Relaxed structures from a DFT study of Ru(PF3)4 adsorbed on Ru/Si-terminated CsCl-type RuSi(110)

They can include metastable forms and reference structures, such as a clean host or a free molecule. Learned potentials proposed many of the starting structures, and made any amorphous part.

A slab (F12P4Ru57Si56), relaxed in rev-vdW-DF2 with the first 56 atoms held:
129
Lattice="14.3579 0 0 -4.786 11.8446 0 0 0 25" pbc="T T F"
Si 3.59 0 6
Si 10.768 0 6
Ru 1.196 0.846 6
Ru 8.375 0.846 6
Si 5.982 1.692 6
Si 13.161 1.692 6
Ru 3.59 2.538 6
Ru 10.768 2.538 6
Si 1.196 3.384 6
Si 8.375 3.384 6
Ru -1.196 4.23 6
Ru 5.982 4.23 6
Si 3.59 5.076 6
Si 10.768 5.076 6
Ru 1.196 5.922 6
Ru 8.375 5.922 6
Si -1.196 6.768 6
Si 5.982 6.768 6
Ru 3.59 7.614 6
Ru 10.768 7.614 6
Si 1.197 8.46 6
Si 8.375 8.46 6
Ru -1.196 9.306 6
Ru 5.982 9.306 6
Si -3.59 10.152 6
Si 3.59 10.152 6
Ru 1.197 10.999 6
Ru 8.375 10.999 6
Si 0 0 8.072
Si 7.179 0 8.072
Ru 4.786 0.846 8.072
Ru 11.965 0.846 8.072
Si 2.393 1.692 8.072
Si 9.572 1.692 8.072
Ru 0 2.538 8.072
Ru 7.179 2.538 8.072
Si 4.786 3.384 8.072
Si 11.965 3.384 8.072
Ru 2.393 4.23 8.072
Ru 9.572 4.23 8.072
Si 0 5.076 8.072
Si 7.179 5.076 8.072
Ru -2.393 5.922 8.072
Ru 4.786 5.922 8.072
Si 2.393 6.768 8.072
Si 9.572 6.768 8.072
Ru 0 7.614 8.072
Ru 7.179 7.614 8.072
Si -2.393 8.46 8.072
Si 4.786 8.46 8.072
Ru 2.393 9.306 8.072
Ru 9.572 9.306 8.072
Si 0 10.152 8.072
Si 7.179 10.152 8.072
Ru -2.393 10.999 8.072
Ru 4.786 10.999 8.072
Ru 1.193 0.834 10.068
Ru 8.381 0.843 10.079
Ru 3.584 2.541 10.079
Ru 10.773 2.55 10.068
Ru 5.99 4.234 10.084
Ru -1.215 4.264 10.113
Ru 1.19 5.922 10.078
Ru 8.385 5.927 10.091
Ru 3.589 7.614 10.081
Ru -1.206 9.302 10.091
Ru 5.989 9.306 10.078
Ru 1.189 10.995 10.084
Ru 8.393 10.966 10.111
Si 3.597 0.01 10.177
Si 10.761 0.004 10.174
Si 5.983 1.692 10.178
Si 13.162 1.692 10.168
Si 1.204 3.38 10.174
Si 8.368 3.375 10.177
Si 3.585 5.077 10.179
Si 10.754 5.07 10.209
Si -1.186 6.783 10.209
Si 5.974 6.761 10.177
Ru 10.77 7.612 10.172
Si 8.365 8.447 10.209
Si 1.205 8.467 10.176
Si -3.576 10.159 10.209
Si 3.594 10.152 10.179
Ru 4.798 0.868 12.12
Ru 11.943 0.867 12.101
Ru 0.021 2.516 12.1
Ru 7.167 2.516 12.12
Ru 2.386 4.24 12.119
Ru 9.534 4.199 12.113
Ru 4.768 5.904 12.12
Ru 0.041 7.642 12.116
Ru 7.137 7.587 12.116
Ru 2.41 9.324 12.12
Ru -2.355 11.031 12.113
Ru 4.793 10.989 12.118
Si 14.348 0.02 12.213
Si 11.974 3.362 12.211
Si 0.023 5.065 12.216
Si 7.158 10.164 12.217
Si 2.425 1.726 12.317
Si 9.54 1.658 12.317
Si 4.786 3.387 12.325
Si 7.128 5.031 12.282
Ru -2.36 5.873 12.26
Si 9.545 6.744 12.293
Si 2.419 6.782 12.307
Si 4.76 8.447 12.306
Si -2.366 8.484 12.294
Ru 9.54 9.353 12.252
Si 0.051 10.198 12.282
Si 2.393 11.841 12.325
Ru 10.766 7.614 14.317
P -2.226 5.655 14.755
P 9.415 9.555 14.771
F 11.663 4.131 14.896
F -0.636 5.556 14.913
F 7.824 9.651 14.916
F 9.878 11.081 14.901
F 9.062 4.971 15.483
F 7.707 6.916 15.487
F -0.522 8.293 15.481
F -1.872 10.242 15.484
P 9.237 6.537 15.623
P -2.052 8.676 15.622
F -2.349 5.811 16.378
F 9.531 9.407 16.394
F 9.338 6.606 17.186
F -2.15 8.606 17.185

A slab (F12P4Ru57Si56), relaxed in rev-vdW-DF2 with the first 56 atoms held:
129
Lattice="14.3579 0 0 -4.786 11.8446 0 0 0 25" pbc="T T F"
Si 3.59 0 6
Si 10.768 0 6
Ru 1.196 0.846 6
Ru 8.375 0.846 6
Si 5.982 1.692 6
Si 13.161 1.692 6
Ru 3.59 2.538 6
Ru 10.768 2.538 6
Si 1.196 3.384 6
Si 8.375 3.384 6
Ru -1.196 4.23 6
Ru 5.982 4.23 6
Si 3.59 5.076 6
Si 10.768 5.076 6
Ru 1.196 5.922 6
Ru 8.375 5.922 6
Si -1.196 6.768 6
Si 5.982 6.768 6
Ru 3.59 7.614 6
Ru 10.768 7.614 6
Si 1.197 8.46 6
Si 8.375 8.46 6
Ru -1.196 9.306 6
Ru 5.982 9.306 6
Si -3.59 10.152 6
Si 3.59 10.152 6
Ru 1.197 10.999 6
Ru 8.375 10.999 6
Si 0 0 8.072
Si 7.179 0 8.072
Ru 4.786 0.846 8.072
Ru 11.965 0.846 8.072
Si 2.393 1.692 8.072
Si 9.572 1.692 8.072
Ru 0 2.538 8.072
Ru 7.179 2.538 8.072
Si 4.786 3.384 8.072
Si 11.965 3.384 8.072
Ru 2.393 4.23 8.072
Ru 9.572 4.23 8.072
Si 0 5.076 8.072
Si 7.179 5.076 8.072
Ru -2.393 5.922 8.072
Ru 4.786 5.922 8.072
Si 2.393 6.768 8.072
Si 9.572 6.768 8.072
Ru 0 7.614 8.072
Ru 7.179 7.614 8.072
Si -2.393 8.46 8.072
Si 4.786 8.46 8.072
Ru 2.393 9.306 8.072
Ru 9.572 9.306 8.072
Si 0 10.152 8.072
Si 7.179 10.152 8.072
Ru -2.393 10.999 8.072
Ru 4.786 10.999 8.072
Ru 1.202 0.843 10.079
Ru 8.371 0.834 10.068
Ru 10.763 2.541 10.079
Ru 3.594 2.55 10.068
Ru -1.189 4.234 10.083
Ru 5.964 4.264 10.112
Ru 1.206 5.927 10.091
Ru 8.369 5.922 10.078
Ru 10.768 7.614 10.081
Ru -1.19 9.306 10.078
Ru 5.973 9.302 10.091
Ru 1.215 10.965 10.112
Ru 8.368 10.995 10.084
Si 3.582 0.005 10.174
Si 10.776 0.009 10.177
Si 5.982 1.692 10.169
Si 13.161 1.692 10.178
Si 1.188 3.375 10.177
Si 8.383 3.38 10.174
Si 3.576 5.071 10.209
Si 10.764 5.077 10.179
Si -1.205 6.761 10.176
Si 5.993 6.782 10.21
Ru 3.59 7.614 10.172
Si 1.186 8.446 10.21
Si 8.384 8.467 10.176
Si -3.585 10.152 10.179
Si 3.603 10.158 10.209
Ru 4.764 0.867 12.101
Ru 11.977 0.868 12.12
Ru -0.012 2.516 12.12
Ru 7.2 2.517 12.101
Ru 2.355 4.198 12.113
Ru 9.565 4.239 12.118
Ru 11.948 5.904 12.12
Ru -0.042 7.588 12.116
Ru 7.221 7.641 12.116
Ru 9.589 9.324 12.12
Ru -2.386 10.989 12.118
Ru 4.824 11.031 12.113
Si 7.169 0.021 12.212
Si 4.796 3.363 12.212
Si 7.201 5.066 12.217
Si -0.022 10.163 12.217
Si 2.361 1.658 12.317
Si 9.604 1.726 12.317
Si 11.965 3.388 12.324
Si -0.051 5.031 12.283
Ru 4.817 5.875 12.256
Si 2.365 6.744 12.294
Si 9.599 6.782 12.306
Si -2.42 8.447 12.306
Si 4.814 8.485 12.294
Ru 2.362 9.354 12.256
Si 7.23 10.198 12.283
Si 9.572 11.841 12.324
Ru 3.589 7.614 14.319
P 4.943 5.664 14.764
P 2.236 9.565 14.764
F 4.467 4.142 14.902
F 6.533 5.556 14.913
F 0.646 9.673 14.912
F 2.711 11.087 14.902
F 1.871 4.984 15.493
F 0.523 6.935 15.483
F 6.655 8.294 15.483
F 5.307 10.245 15.493
P 2.052 6.55 15.625
P 5.127 8.679 15.625
F 4.831 5.82 16.388
F 2.348 9.409 16.388
F 2.15 6.625 17.189
F 5.029 8.603 17.188

A slab (F12P4Ru57Si56), relaxed in rev-vdW-DF2 with the first 56 atoms held:
129
Lattice="14.3579 0 0 -4.786 11.8446 0 0 0 25" pbc="T T F"
Si 3.59 0 6
Si 10.768 0 6
Ru 1.196 0.846 6
Ru 8.375 0.846 6
Si 5.982 1.692 6
Si 13.161 1.692 6
Ru 3.59 2.538 6
Ru 10.768 2.538 6
Si 1.196 3.384 6
Si 8.375 3.384 6
Ru -1.196 4.23 6
Ru 5.982 4.23 6
Si 3.59 5.076 6
Si 10.768 5.076 6
Ru 1.196 5.922 6
Ru 8.375 5.922 6
Si -1.196 6.768 6
Si 5.982 6.768 6
Ru 3.59 7.614 6
Ru 10.768 7.614 6
Si 1.197 8.46 6
Si 8.375 8.46 6
Ru -1.196 9.306 6
Ru 5.982 9.306 6
Si -3.59 10.152 6
Si 3.59 10.152 6
Ru 1.197 10.999 6
Ru 8.375 10.999 6
Si 0 0 8.072
Si 7.179 0 8.072
Ru 4.786 0.846 8.072
Ru 11.965 0.846 8.072
Si 2.393 1.692 8.072
Si 9.572 1.692 8.072
Ru 0 2.538 8.072
Ru 7.179 2.538 8.072
Si 4.786 3.384 8.072
Si 11.965 3.384 8.072
Ru 2.393 4.23 8.072
Ru 9.572 4.23 8.072
Si 0 5.076 8.072
Si 7.179 5.076 8.072
Ru -2.393 5.922 8.072
Ru 4.786 5.922 8.072
Si 2.393 6.768 8.072
Si 9.572 6.768 8.072
Ru 0 7.614 8.072
Ru 7.179 7.614 8.072
Si -2.393 8.46 8.072
Si 4.786 8.46 8.072
Ru 2.393 9.306 8.072
Ru 9.572 9.306 8.072
Si 0 10.152 8.072
Si 7.179 10.152 8.072
Ru -2.393 10.999 8.072
Ru 4.786 10.999 8.072
Ru 1.192 0.845 10.09
Ru 8.389 0.857 10.084
Ru 3.587 2.529 10.084
Ru 10.78 2.541 10.087
Ru -1.19 4.237 10.083
Ru 5.984 4.222 10.08
Ru 8.367 5.924 10.09
Ru 1.184 5.952 10.105
Ru 3.57 7.637 10.105
Ru 10.755 7.607 10.085
Ru -1.208 9.28 10.06
Ru 5.976 9.306 10.085
Ru 1.227 11 10.059
Ru 8.376 10.988 10.086
Si 10.774 0.002 10.178
Si 5.978 1.692 10.186
Si 13.169 1.693 10.187
Si 1.196 3.39 10.188
Si 8.374 3.383 10.184
Si 3.591 5.069 10.187
Si 10.765 5.076 10.176
Si -1.195 6.771 10.199
Si 5.976 6.766 10.185
Si 1.175 8.491 10.233
Si 8.372 8.459 10.187
Si -3.588 10.157 10.186
Si 3.587 10.153 10.198
Si -1.182 11.824 10.199
Ru 4.789 0.808 12.128
Ru 11.983 0.835 12.12
Ru 7.18 2.535 12.123
Ru -0.003 2.551 12.127
Ru 2.401 4.224 12.121
Ru 9.57 4.229 12.117
Ru 4.792 5.905 12.119
Ru 11.947 5.914 12.111
Ru 7.161 7.624 12.126
Ru 9.58 9.297 12.125
Ru -2.361 10.991 12.129
Ru 4.794 11.017 12.113
Si 0.02 5.09 12.246
Ru 0.021 7.646 12.206
Si 4.756 8.44 12.246
Si -2.355 8.497 12.19
Ru 2.358 9.294 12.203
Si 2.35 11.828 12.191
Si 0.041 0.003 12.288
Si 2.394 1.692 12.277
Si 9.593 1.705 12.285
Si 4.783 3.349 12.296
Si 11.958 3.373 12.289
Si 7.179 5.073 12.289
Si 2.405 6.755 12.3
Si 9.544 6.76 12.283
Si 7.19 10.152 12.272
Si -0.008 10.166 12.828
Ru 0.893 8.904 14.866
F -2.388 7.959 15.036
F 4.242 9.798 15.04
F 2.796 11.729 15.049
F -0.982 5.996 15.062
P -0.887 7.552 15.294
P 2.732 10.173 15.294
F 1.722 5.734 15.723
F 3.649 7.147 15.731
F 4.938 0.107 15.934
P 2.084 7.26 15.914
F -1.775 10.55 15.934
P -0.209 10.422 16.057
F -1.041 7.447 16.875
F 2.899 10.27 16.874
F 2.068 7.274 17.491
F -0.138 10.325 17.628
